Relaxed crystal structures

Ca2BiF (P21/c), relaxed in r2SCAN:
{"group": "P2_1/c", "cell": {"a": 9.024, "b": 6.686, "c": 7.117, "beta": 101.75}, "sites": [["Ca", "4e", 0.0437, 0.2396, 0.3823], ["Ca", "4e", 0.3571, 0.5069, 0.2216], ["Bi", "4e", 0.2822, 0.5113, 0.6878], ["F", "4e", 0.0989, 0.0448, 0.6568]]}

Ca2PCl (R-3m), relaxed in r2SCAN:
{"group": "R-3m", "cell": {"a": 4.176, "c": 20.182}, "sites": [["Ca", "6c", 0, 0, 0.2619], ["P", "3a", 0, 0, 0], ["Cl", "3b", 0, 0, 0.5]]}

SrCa3O4 (Cmmm), relaxed in PBEsol:
{"group": "Cmmm", "cell": {"a": 9.724, "b": 6.882, "c": 3.436}, "sites": [["Sr", "2a", 0, 0, 0], ["Ca", "2b", 0.5, 0, 0], ["Ca", "4f", 0.25, 0.25, 0.5], ["O", "4g", 0.2548, 0, 0], ["O", "4j", 0, 0.2601, 0.5]]}

Ca2BiF (Cmcm), relaxed in r2SCAN:
{"group": "Cmcm", "cell": {"a": 4.403, "b": 13.496, "c": 6.774}, "sites": [["Ca", "4a", 0, 0, 0], ["Ca", "4c", 0, 0.3044, 0.25], ["Bi", "4c", 0, 0.6258, 0.25], ["F", "4c", 0, 0.8882, 0.25]]}

Ca2PF (Pnma), relaxed in r2SCAN:
{"group": "Pnma", "cell": {"a": 6.564, "b": 3.97, "c": 12.727}, "sites": [["Ca", "4c", 0.7717, 0.75, 0.4696], ["Ca", "4c", 0.4468, 0.25, 0.2563], ["P", "4c", 0.187, 0.75, 0.3659], ["F", "4c", 0.7042, 0.25, 0.375]]}
